Relaxed structures from a DFT study of OH adsorbed on a free monolayer of MoS2, with one top S in 16 missing

They can include metastable forms and reference structures, such as a clean host or a free molecule. Learned potentials proposed many of the starting structures, and made any amorphous part.

A slab (HMo16OS31, net moment 1 μB), relaxed in r2SCAN+rVV10 with the first atom held:
49
Lattice="12.6927 0 0 -6.3464 10.9922 0 0 0 20" pbc="T T F"
S 1.587 0.916 5.052
S 7.903 0.939 5.046
S 11.076 0.971 4.996
S -0.009 3.68 5.045
S 9.494 3.69 5.042
S -1.601 6.427 5.038
S 1.574 6.421 5.045
S 7.904 6.419 5.038
S -3.189 9.191 5.038
S -0.03 9.179 5.042
S 3.117 9.168 4.996
S 6.32 9.181 5.018
S 4.741 0.935 5.063
S 3.166 3.674 5.069
S 6.326 3.68 5.063
S 4.765 6.421 5.051
Mo 4.7 10.118 6.483
Mo -0.016 1.837 6.59
Mo 3.155 1.837 6.623
Mo 6.328 1.849 6.615
Mo 9.503 1.855 6.587
Mo -1.605 4.595 6.596
Mo 1.57 4.596 6.608
Mo 4.752 4.603 6.622
Mo 7.917 4.598 6.61
Mo -3.195 7.347 6.587
Mo -0.016 7.346 6.596
Mo 3.167 7.348 6.59
Mo 6.35 7.357 6.587
Mo -4.778 10.068 6.587
Mo -1.605 10.09 6.61
Mo 1.564 10.088 6.587
O 6.479 9.09 7.839
S 7.928 0.925 8.15
S 11.1 0.887 8.122
S -1.607 6.43 8.146
S 3.201 9.19 8.122
S 1.542 0.897 8.155
S 4.746 0.925 8.174
S -0.02 3.669 8.15
S 3.154 3.681 8.17
S 6.336 3.681 8.174
S 9.51 3.675 8.157
S 1.577 6.436 8.15
S 7.915 6.446 8.152
S 4.759 6.469 8.155
S -3.206 9.168 8.152
S -0.008 9.172 8.157
H 6.682 8.972 8.78
